Relaxed structures from a DFT study of randomly placed interstitial N atoms in NiAl (Pm-3m); 6.1 per 100 lattice sites

They can include metastable forms, forms that only their symmetry keeps from distorting, and reference structures, such as a clean host or a free molecule. Many lattices were held, and may come from another functional. Learned potentials proposed many of the starting structures, and made any amorphous part.

A periodic cell (106 Al, 13 N and 106 Ni atoms), relaxed in PBEsol with the lattice free:
225
Lattice="0.001 -11.5997 5.9431 2.8372 -5.7563 -11.7983 14.296 2.8969 2.9679" pbc="T T T"
Al 4.262 -7.171 -10.372
Ni 5.724 -8.757 -9.244
Ni 2.829 -8.946 -8.921
Ni 8.582 -5.681 -8.904
Ni 5.808 -5.575 -8.851
Ni 2.701 -5.36 -8.925
Ni 11.378 -5.765 -8.82
N 3.259 -7.139 -8.732
Al 9.869 -7.277 -7.461
Al 7.113 -7.189 -7.486
Al 7.214 -4.144 -7.485
Al 4.21 -13.034 -7.364
N 8.443 -8.609 -7.372
N 5.697 -8.541 -7.36
Al 15.777 -4.288 -7.359
Al 4.253 -4.196 -7.432
Al 9.923 -4.245 -7.388
Al 12.856 -7.171 -7.288
Al 12.8 -4.378 -7.278
Al 4.303 -10.008 -7.242
Al 7.108 -9.996 -7.236
Al 4.356 -7.148 -7.224
Ni 5.83 -5.549 -6.275
Ni 10.969 -5.85 -5.981
Ni 8.497 -5.716 -5.956
Ni 2.796 -14.502 -5.911
Ni 5.68 -14.473 -5.928
Ni 2.851 -11.585 -5.859
Ni 5.686 -11.572 -5.907
Ni 11.399 -8.656 -5.897
Ni 14.677 -5.765 -5.885
Ni 14.289 -2.911 -5.855
Ni 5.724 -2.775 -5.916
Ni 8.57 -11.551 -5.849
Ni 14.263 -8.712 -5.84
Ni 2.82 -5.716 -5.777
N 12.817 -5.744 -5.831
Ni 2.952 -2.922 -5.821
Ni 8.51 -2.885 -5.829
Ni 11.392 -2.831 -5.824
Ni 2.888 -8.532 -5.693
Ni 17.064 -8.378 -5.722
Ni 5.67 -8.747 -5.451
Ni 8.568 -8.696 -5.474
Al 4.279 -13.078 -4.496
Al 7.103 -13.062 -4.494
Al 10.096 -13.016 -4.479
Al 12.821 -7.162 -4.453
Al 4.293 -15.864 -4.427
Al 7.162 -15.849 -4.428
Al 12.83 -13.035 -4.376
N 11.484 -11.596 -4.395
Al 10.087 -10.172 -4.371
Al 12.833 -10.133 -4.435
Al 15.708 -10.121 -4.408
N 5.713 -5.733 -4.395
Al 12.858 -4.357 -4.419
Al 1.413 -4.324 -4.367
Al 4.34 -4.322 -4.371
Al 7.136 -4.32 -4.375
Al 9.941 -4.329 -4.372
Al 15.89 -4.268 -4.429
Al 12.89 -1.418 -4.394
Al 4.204 -10.177 -4.341
Al 7.108 -10.207 -4.334
Al 9.941 -7.153 -4.318
Al 4.32 -7.109 -4.317
Al 7.111 -7.138 -4.285
Al 10.006 -1.469 -4.343
Al 15.706 -1.365 -4.317
Al 15.74 -7.148 -4.236
Ni 8.549 -11.682 -3.256
Ni 2.799 -11.758 -3.233
Ni 2.805 -14.445 -3.013
Ni 5.736 -14.364 -2.965
Ni 8.628 -14.398 -2.99
Ni 5.658 -11.652 -2.953
Ni 11.399 -8.586 -2.996
Ni 14.213 -8.595 -2.991
Ni 11.438 -2.923 -2.971
Ni 14.291 -2.936 -2.961
Ni 11.396 -14.502 -2.866
Ni 14.251 -11.567 -2.912
Ni 5.733 -8.811 -2.909
Ni 8.595 -8.673 -2.91
Ni 2.876 -8.558 -2.948
Ni 11.397 -5.771 -2.865
Ni 14.256 -5.758 -2.866
Ni 2.809 -5.715 -2.943
Ni 8.545 -2.936 -2.889
Ni 14.189 -14.566 -2.819
Ni 8.599 -5.752 -2.809
Ni 2.93 -2.947 -2.833
Ni 5.787 -2.907 -2.769
Ni 14.23 0.066 -2.554
Ni 11.458 -11.618 -2.521
Ni 5.919 -5.684 -2.522
Al 15.663 -10.105 -1.593
Al 1.337 -7.186 -1.646
Al 4.42 -7.204 -1.553
Al 4.202 -13.007 -1.452
Al 15.646 -13.012 -1.532
Al 4.242 -10.213 -1.479
Al 1.397 -10.103 -1.521
Al 12.8 -9.99 -1.495
Al 12.812 -7.216 -1.465
Al 1.339 -4.292 -1.54
Al 12.818 -4.331 -1.467
Al 1.424 -1.467 -1.456
Al 12.781 -1.463 -1.455
Al 9.985 -1.438 -1.491
Al 12.828 -13.145 -1.38
Al 7.116 -12.982 -1.42
N 8.506 -11.56 -1.402
Al 7.118 -10.171 -1.399
Al 9.938 -10.138 -1.38
Al 7.216 -7.324 -1.372
Al 10.006 -7.259 -1.406
Al 15.711 -7.186 -1.447
Al 4.334 -4.291 -1.42
Al 10.021 -4.33 -1.407
Al 15.673 -4.287 -1.435
Al 4.322 -1.439 -1.392
Al 7.173 -1.422 -1.415
Al 9.912 -13.013 -1.334
N 2.746 -11.456 -1.33
Al 7.259 -4.283 -1.288
Ni 14.209 -11.507 -0.368
Ni 2.957 -8.506 -0.423
Ni 2.829 -5.774 -0.415
Ni 14.26 -8.636 -0.062
Ni 11.44 -11.574 0.038
Ni 5.692 -8.763 0.028
Ni 5.786 -5.87 0.021
Ni 11.407 -5.83 0.039
Ni 14.214 -5.821 -0.023
Ni 2.832 -2.895 0.013
Ni 5.742 -2.883 0.046
Ni 14.202 -2.861 -0.046
Ni 11.376 -2.836 -0.022
Ni 2.852 -0.002 0.03
Ni 5.783 0.043 0.032
Ni 8.591 0.011 -0.001
Ni 11.337 -0.01 0.05
Ni 14.2 0.039 0.033
Ni 5.658 -11.592 0.131
Ni 8.601 -8.681 0.092
Ni 11.432 -8.708 0.103
Ni 8.629 -5.842 0.104
Ni 8.643 -2.849 0.058
Ni 2.98 -11.881 0.489
Ni 8.524 -11.592 0.463
Al 1.403 -7.293 1.266
Al 1.416 -4.465 1.336
Al 4.215 -4.53 1.34
N 2.68 -8.733 1.449
Al 12.723 -4.252 1.352
Al 4.284 -1.362 1.418
N 14.321 -11.624 1.495
Al 12.904 -10.187 1.485
Al 15.721 -10.133 1.543
Al 4.204 -7.319 1.513
Al 7.142 -7.265 1.527
Al 12.912 -7.298 1.545
N 2.751 -5.961 1.49
Al 7.215 -4.392 1.468
Al 10.011 -4.331 1.518
Al 7.171 -1.432 1.465
Al 9.992 -1.426 1.516
Al 12.79 -1.413 1.454
Al 12.784 1.444 1.498
Al 9.973 1.45 1.485
Al 7.106 -13.084 1.638
Al 1.469 -10.246 1.625
Al 4.226 -10.104 1.557
Al 7.088 -10.089 1.588
Al 10.039 -10.123 1.577
Al 10.033 -7.245 1.553
Al 4.408 -13.164 1.708
Al 1.445 -13.125 1.708
Ni 5.647 -3.02 2.529
Ni 14.099 -5.423 2.732
N 0.293 -7.33 2.777
Ni 14.191 -2.906 2.792
Ni 5.693 -5.82 2.93
Ni 14.249 0.001 2.88
Ni 14.265 2.86 2.942
Ni 2.932 -11.681 3.033
Ni 8.557 -11.589 2.995
Ni 11.398 -11.596 2.977
Ni 5.712 -8.681 3.004
Ni 8.584 -8.685 2.988
Ni 11.443 -8.701 3
Ni 8.59 -5.771 2.992
Ni 11.474 -5.787 2.972
Ni 11.419 -2.862 2.987
Ni 8.635 -2.841 2.999
Ni 11.388 0.016 2.958
Ni 5.734 -11.567 3.056
Ni 14.189 -9.045 3.14
N 14.623 -7.203 3.063
Ni 2.987 -8.774 3.346
Ni 2.987 -5.75 3.344
Al 12.88 -1.509 4.343
Al 9.989 -10.156 4.45
Al 7.139 -7.261 4.401
Al 12.953 -7.255 4.379
Al 10.035 -7.248 4.405
Al 7.061 -4.262 4.356
Al 10.075 -4.294 4.416
Al 1.456 -10.257 4.531
Al 7.175 -10.14 4.462
Al 4.37 -7.26 4.536
Al 12.953 -4.321 4.54
Al 4.361 -10.206 4.556
Al 12.724 -10.156 4.603
Ni 8.542 -5.7 5.526
Ni 5.827 -8.696 5.939
Ni 8.607 -8.75 5.897
Ni 11.347 -8.645 5.902
Ni 11.494 -5.827 5.918
Ni 14.228 -8.714 6.057
Ni 14.185 -6.217 6.167
Al 7.193 -10.143 7.407
Al 12.727 -7.365 7.51

A periodic cell (106 Al, 13 N and 106 Ni atoms), relaxed in PBEsol with the lattice free:
225
Lattice="-2.9223 5.796 -11.5771 2.9508 -11.6222 -5.8106 -14.5696 -2.8632 0.0069" pbc="T T T"
Al -7.218 -7.307 -16.001
Al -4.433 -7.196 -15.984
N 0.243 -6.103 -15.987
Al -10.034 -7.296 -15.885
Al -7.281 -4.289 -15.915
Al -4.425 -4.261 -15.92
Al -1.553 -4.301 -15.895
Al -13.126 -7.455 -15.724
Ni -11.683 -3.007 -14.568
Ni -8.627 -8.754 -14.494
Ni -5.818 -5.782 -14.516
Ni -3 -5.73 -14.502
N -8.701 -4.322 -14.539
Ni -14.505 -3.09 -14.499
Ni -5.847 -2.818 -14.508
Ni -8.728 -2.461 -14.519
Ni -11.479 -8.749 -14.439
Ni -8.612 -6.191 -14.421
Ni -11.562 -5.884 -14.439
Ni -14.574 -5.82 -14.395
Ni -2.983 -2.866 -14.443
Ni -2.495 -0.22 -14.381
Ni -0.116 -5.612 -14.109
Al -12.964 -4.385 -13.073
Al -10.114 -4.316 -13.109
Al -7.306 -4.277 -13.121
Al -4.467 -4.34 -13.084
Al -15.849 -1.594 -13.08
Al -13.019 -1.541 -13.1
Al -10.253 -1.39 -13.054
Al -4.473 -1.299 -13.096
Al -7.436 1.464 -13.069
Al -10.101 -10.198 -12.999
Al -13.036 -10.128 -12.984
Al -10.142 -7.39 -13.012
Al -7.181 -7.396 -13.035
Al -12.967 -7.307 -12.98
Al -1.507 -7.266 -13.045
Al -4.437 -7.226 -13.03
Al -1.616 -4.315 -12.958
Al -4.371 1.473 -13.049
Al -1.356 -1.553 -12.857
Al -7.339 -1.374 -12.948
Ni -8.685 -5.883 -11.946
Ni -5.898 -5.814 -11.681
Ni -5.923 -2.869 -11.655
Ni -6.188 2.853 -11.681
Ni -11.498 -8.815 -11.558
Ni -2.955 -8.674 -11.592
Ni -0.03 -8.691 -11.593
Ni -2.997 -5.872 -11.607
Ni -0.013 -5.873 -11.592
Ni -11.526 -5.84 -11.632
N -1.447 -2.993 -11.558
Ni -11.473 -2.938 -11.596
Ni -3.359 -2.785 -11.601
Ni -14.465 -0.404 -11.563
Ni -11.654 0.018 -11.611
Ni -8.807 0.024 -11.559
Ni -5.881 0.131 -11.575
N -14.81 1.448 -11.618
Ni -2.514 2.534 -11.621
Ni -11.599 2.846 -11.629
Ni -8.799 2.878 -11.627
Ni -14.283 3.253 -11.644
Ni -8.652 -8.785 -11.535
Ni -5.825 -8.715 -11.532
Ni -14.116 -5.774 -11.549
Ni -14.379 -2.969 -11.549
Ni -8.726 -2.824 -11.54
Ni -2.959 -0.019 -11.519
N -4.292 3.226 -11.42
Al -4.333 -10.114 -10.155
Al -12.932 -7.361 -10.161
Al -1.514 -7.226 -10.196
Al -4.546 -4.445 -10.233
Al -1.454 -4.34 -10.174
Al -4.572 -1.341 -10.178
Al -13.125 1.458 -10.183
Al -4.438 1.692 -10.176
Al -10.089 -10.211 -10.14
Al -7.22 -10.172 -10.129
Al -13.092 -10.134 -10.148
Al -1.513 -10.091 -10.13
Al -10.052 -7.257 -10.138
Al -7.277 -7.224 -10.107
Al -4.429 -7.218 -10.149
N -8.629 -5.776 -10.088
Al -12.81 -4.435 -10.142
Al -10.069 -4.41 -10.115
Al -7.306 -4.337 -10.135
Al -1.37 -1.565 -10.07
Al -12.92 -1.454 -10.135
Al -10.17 -1.395 -10.133
Al -7.3 -1.397 -10.13
Al -15.895 1.379 -10.068
Al -10.213 1.446 -10.145
Al -7.371 1.45 -10.149
Al -4.368 4.54 -10.065
Al -15.849 -1.674 -10.019
Ni -3.218 -2.941 -9.091
Ni -14.076 -3.009 -8.851
Ni -14.284 -5.929 -8.805
Ni -2.968 -5.754 -8.755
Ni -0.041 -5.789 -8.817
Ni -3.248 0.102 -8.796
Ni -11.574 -11.574 -8.727
Ni -8.674 -11.601 -8.723
Ni -5.701 -11.549 -8.744
Ni -11.498 -8.773 -8.732
Ni -8.664 -8.778 -8.68
Ni -5.811 -8.656 -8.7
Ni -2.945 -8.622 -8.717
Ni -0.146 -8.58 -8.723
Ni -11.524 -2.868 -8.666
Ni -5.895 -2.908 -8.658
Ni -8.721 -2.806 -8.703
Ni -8.683 0.034 -8.707
Ni -11.689 0.101 -8.691
Ni -5.826 0.062 -8.678
Ni -8.754 2.873 -8.702
Ni -6.227 2.936 -8.662
N -4.341 3.108 -8.739
Ni -11.53 -5.962 -8.641
Ni -5.817 -5.753 -8.612
Ni -14.524 0.05 -8.59
Ni -2.503 2.722 -8.638
N -1.378 -0.235 -8.529
Ni -8.746 -5.871 -8.245
Al -1.488 -4.272 -7.373
Al -10.194 -12.98 -7.268
Al -7.175 -10.132 -7.291
Al -4.345 -10.074 -7.262
Al 1.241 -10.021 -7.337
Al -13.009 -7.374 -7.288
Al -4.373 -7.198 -7.271
Al -1.521 -7.161 -7.292
Al 1.417 -7.215 -7.35
Al -12.892 -4.441 -7.303
N -2.663 -2.698 -7.301
Al -10.097 -1.303 -7.318
Al -4.417 1.575 -7.279
Al -10.112 -10.216 -7.236
Al -1.529 -10.061 -7.231
Al -10.134 -7.413 -7.176
Al -7.239 -7.3 -7.18
Al -10.155 -4.344 -7.207
Al -7.295 -4.277 -7.194
Al -4.347 -4.257 -7.241
Al -4.327 -1.456 -7.221
Al -13.092 -1.419 -7.229
Al -7.266 -1.393 -7.242
Al -1.394 1.331 -7.205
Al -10.175 1.444 -7.225
Al -7.341 1.453 -7.191
Al -1.352 -1.386 -7.035
Ni 2.642 -11.399 -6.168
Ni -11.433 -2.721 -6.138
N -14.299 -4.299 -6.043
Ni -11.964 -11.54 -5.903
Ni -0.064 -5.785 -5.913
Ni -5.85 -5.743 -5.857
Ni -2.929 -5.742 -5.875
Ni -8.314 -11.598 -5.788
Ni -5.714 -11.535 -5.838
Ni -2.967 -11.506 -5.772
Ni -0.107 -11.48 -5.768
Ni -11.546 -8.821 -5.796
Ni -8.669 -8.823 -5.758
Ni -5.798 -8.671 -5.833
Ni -2.923 -8.594 -5.786
Ni -0.057 -8.555 -5.814
Ni -11.56 -6.019 -5.81
Ni -8.792 -5.784 -5.752
Ni 0.1 -3.313 -5.78
Ni -8.71 -2.814 -5.78
Ni -5.871 -2.833 -5.798
Ni -11.596 0.013 -5.77
Ni -8.717 0.038 -5.755
Ni -5.794 0.069 -5.831
Ni -14.56 -0.015 -5.724
Ni -3.001 0.112 -5.676
N -10.155 -12.035 -5.572
Ni -14.814 -2.545 -5.452
Ni -3.003 -2.866 -5.44
Al -4.395 -7.164 -4.477
Al -10.147 -10.361 -4.402
Al 1.482 -7.318 -4.392
Al -7.343 -7.191 -4.388
Al -13.277 -4.422 -4.39
Al -10.319 -4.272 -4.372
Al -7.332 -4.319 -4.374
Al -4.494 -4.308 -4.363
N -11.93 -3.124 -4.375
Al -7.167 -10.138 -4.313
Al -13.02 -7.367 -4.345
Al -10.16 -7.342 -4.343
Al -1.47 -7.146 -4.345
Al -1.449 -4.325 -4.293
Al -13.014 -1.485 -4.314
Al -10.154 -1.41 -4.344
Al -7.274 -1.394 -4.348
Al -4.466 -1.368 -4.285
Al -1.544 -1.389 -4.184
Al -1.644 1.596 -4.221
Ni -11.639 -5.883 -2.983
Ni -8.84 -5.727 -2.979
N -1.418 -5.707 -2.958
Ni -5.858 -5.773 -2.944
Ni -3.296 -5.79 -2.913
Ni -8.733 -2.887 -2.929
Ni -5.93 -2.887 -2.918
Ni -2.999 -2.863 -2.873
Ni -5.878 0.098 -2.867
Ni 0.117 -2.874 -2.803
Ni -14.751 -2.793 -2.807
Ni -3.066 0.058 -2.818
Ni -11.494 -2.676 -2.582
Al -7.329 -4.358 -1.496
Al -13.136 -4.225 -1.486
Al -7.267 -1.412 -1.461
Al -9.969 -1.317 -1.491
Al -10.256 -4.403 -1.418
Al -1.558 -1.489 -1.407
Al -4.486 -1.368 -1.444

A periodic cell (106 Al, 13 N and 106 Ni atoms), relaxed in PBEsol with the lattice free:
225
Lattice="0.0169 -5.7879 11.7107 -8.6697 8.708 5.8557 -11.5436 -8.6812 -2.9443" pbc="T T T"
Al -13.043 -7.23 -1.471
Al -10.252 -7.236 -1.535
Ni -8.801 -5.784 -0.451
Ni -5.729 -2.953 -0.061
Ni -11.54 -8.608 0.023
Ni -14.537 -5.815 -0.024
Ni -11.613 -5.785 0.014
Al -10.019 -7.126 1.436
N -8.599 -5.725 1.432
Al -10.072 -4.368 1.442
Al -15.864 -4.281 1.354
Al -13.043 -4.347 1.418
N -8.667 -2.988 1.416
Al -10.036 -1.557 1.441
Al -7.25 -1.56 1.419
Al -12.882 -1.545 1.381
Al -4.356 -1.478 1.429
Al -13.07 -7.196 1.487
Al -7.217 -4.351 1.483
Al -4.235 -4.29 1.526
Al -1.494 -1.405 1.489
Al -4.354 1.369 1.482
Ni -17.358 -2.857 2.529
Ni -13.98 -0.003 2.691
Ni -17.751 0.089 2.774
Ni -8.606 2.901 2.809
N -12.968 -8.573 2.892
Ni -11.113 -8.589 2.949
Ni -14.493 -5.7 2.878
Ni -11.576 -5.748 2.876
Ni -5.731 -2.954 2.92
Ni -14.352 -2.877 2.905
Ni -11.563 -2.948 2.941
Ni -11.454 0.001 2.875
Ni -8.671 0.009 2.855
Ni -5.894 -0.046 2.858
Ni -2.929 0.011 2.891
Ni -5.851 2.874 2.869
Ni -11.489 -11.56 2.969
Ni -8.601 -8.682 2.985
Ni -5.655 -5.775 2.954
Ni -2.887 -2.819 2.96
N -15.855 0.109 3.034
Ni -8.589 -5.816 3.323
Ni -8.613 -2.987 3.301
Al -4.415 -1.432 4.243
Al -7.291 4.425 4.244
Al -13.031 -7.197 4.343
Al -15.979 -4.038 4.326
Al -10.085 -1.395 4.332
Al -10.089 4.399 4.317
Al -12.994 -9.99 4.356
Al -13.027 -4.385 4.387
Al -10.134 -4.383 4.442
Al -4.26 -4.356 4.436
N -17.325 -2.452 4.374
Al -7.194 -1.498 4.378
Al -18.874 -1.324 4.422
Al -15.79 -1.292 4.377
Al -13.019 -1.346 4.362
Al -15.919 1.421 4.421
Al -7.286 1.444 4.385
Al -12.905 1.459 4.394
Al -10.053 1.475 4.415
Al -4.483 1.488 4.399
N -14.448 2.657 4.363
Al -12.966 4.276 4.353
Al -10.046 -10.155 4.455
Al -9.978 -7.318 4.498
Al -7.132 -7.292 4.482
Al -7.093 -4.375 4.511
Al -1.447 -1.31 4.465
Ni -11.58 -2.756 5.463
Ni -14.869 -5.711 5.559
Ni -11.661 -11.507 5.754
Ni -14.46 -2.747 5.84
N -8.644 1.486 5.816
N -5.959 1.485 5.778
Ni -11.573 5.777 5.819
Ni -8.581 -8.778 5.944
Ni -11.618 -8.658 5.906
Ni -14.468 -8.634 5.891
Ni -11.216 -5.955 5.86
Ni -8.639 -5.786 5.892
Ni -5.732 -5.819 5.866
N -2.847 -4.341 5.869
Ni -8.615 -2.925 5.87
Ni -5.72 -2.911 5.911
Ni -3.04 -2.491 5.87
Ni -5.764 -0.4 5.932
Ni -11.567 0.035 5.903
Ni -3.299 -0.046 5.866
Ni -11.504 2.942 5.877
Ni -5.847 3.365 5.87
Ni -8.789 5.865 5.89
N -13.034 -5.481 6.008
Ni -8.678 -0.402 5.98
Ni -14.447 0.009 6.035
Ni -17.272 0.073 5.978
Ni -8.672 3.377 5.958
Ni -17.279 -2.837 6.227
Ni -14.268 2.921 6.227
Al -15.841 -7.13 7.218
Al -13.027 -7.08 7.227
Al -4.537 1.485 7.202
Al -13.064 -10.091 7.309
Al -10.171 -10.121 7.284
Al -7.162 -7.275 7.316
Al -4.3 -7.313 7.32
Al -7.171 -4.4 7.335
Al -4.275 -4.378 7.301
Al -15.783 -4.3 7.342
Al -1.492 -4.292 7.285
N -11.537 -3.044 7.296
Al -10.049 1.459 7.269
Al -7.269 1.497 7.251
Al -10.037 -7.324 7.366
Al -10.07 -4.368 7.361
Al -10.155 -1.575 7.379
Al -7.196 -1.589 7.429
Al -12.942 -1.487 7.371
Al -18.746 -1.376 7.357
Al -15.829 -1.407 7.436
Al -12.902 1.411 7.402
Al -15.889 1.518 7.423
Al -10.152 4.487 7.403
Al -7.217 4.643 7.414
Al -12.983 -4.287 7.454
Al -4.384 -1.459 7.528
Ni -17.4 -5.743 8.369
Ni -8.8 -11.556 8.731
Ni -11.678 -11.527 8.75
Ni -8.576 -8.76 8.74
Ni -5.674 -8.744 8.744
Ni -11.647 -8.648 8.695
Ni -14.441 -8.534 8.726
Ni -5.669 -5.859 8.726
Ni -5.861 3.013 8.738
Ni -11.499 -5.881 8.848
Ni -8.652 -5.841 8.753
Ni -2.869 -5.82 8.796
Ni -8.586 -2.96 8.844
Ni -5.732 -3.004 8.818
Ni -17.316 -2.873 8.778
Ni -14.445 -0.016 8.837
Ni -11.455 -0.011 8.757
Ni -8.613 -0.047 8.766
Ni -5.844 0.044 8.785
Ni -11.46 2.909 8.752
Ni -8.686 3.012 8.766
Ni -14.311 -5.74 8.947
Ni -14.453 -2.934 8.88
Ni -2.937 -2.886 8.861
Ni -8.785 5.97 8.901
Ni -11.447 -2.846 9.169
Al -7.048 -10.304 10.083
Al -10.243 -10.114 10.097
Al -7.127 -7.273 10.145
Al -7.313 1.519 10.105
Al -13.074 -10.107 10.216
Al -10.066 -7.32 10.182
Al -4.3 -7.282 10.231
N -17.291 -5.677 10.229
Al -7.209 -4.477 10.182
Al -4.277 -4.447 10.23
Al -18.762 -4.308 10.246
Al -1.495 -4.339 10.238
Al -12.981 1.395 10.199
Al -10.033 1.434 10.16
Al -12.943 -7.261 10.253
Al -15.895 -7.099 10.259
Al -12.886 -4.371 10.311
Al -10.024 -4.423 10.275
Al -15.878 -4.334 10.305
Al -15.874 -1.475 10.297
Al -7.154 -1.47 10.28
Al -12.986 -1.423 10.273
Al -9.972 -1.398 10.288
Al -4.355 -1.417 10.303
Al -10.136 4.427 10.298
Al -7.337 4.444 10.251
Ni -8.527 -8.837 11.243
Ni -14.481 -8.599 11.635
Ni -5.814 0.426 11.597
Ni -11.561 -8.771 11.686
Ni -11.4 -5.929 11.681
Ni -8.639 -5.862 11.687
Ni -5.797 -5.872 11.701
Ni -14.301 -5.782 11.695
Ni -2.854 -5.83 11.712
Ni -0.076 -5.837 11.691
Ni -5.774 -3.321 11.661
Ni -14.376 -2.935 11.718
Ni -8.61 -2.934 11.683
Ni -2.883 -2.913 11.72
Ni -11.415 -2.823 11.663
N -5.739 -1.455 11.713
Ni -14.394 -0.027 11.708
Ni -11.479 0.024 11.65
Ni -8.605 0.089 11.686
Ni -11.521 2.518 11.656
Ni -8.697 2.928 11.696
Ni -17.338 -2.881 11.787
Ni -17.455 -5.703 12.076
Al -12.756 -4.325 13.045
Al -10.027 -4.353 13.119
Al -7.243 -4.418 13.144
Al -18.978 -4.206 13.131
Al -15.846 -1.474 13.148
Al -12.839 -1.396 13.079
Al -10.025 -1.422 13.112
Al -7.153 -1.39 13.1
Al -4.366 -1.393 13.14
Al -15.779 -7.125 13.198
Al -15.837 -4.341 13.221
Al -10.086 1.428 13.178
Al -7.204 1.592 13.196
Ni -14.213 -2.844 14.229
Ni -8.638 0.031 14.491
Ni -8.795 2.977 14.549
Ni -11.394 -2.867 14.602
Ni -11.527 -0.012 14.641
Ni -5.761 0.088 14.651
Al -7.408 1.448 16.045
Al -10.136 1.453 16.061
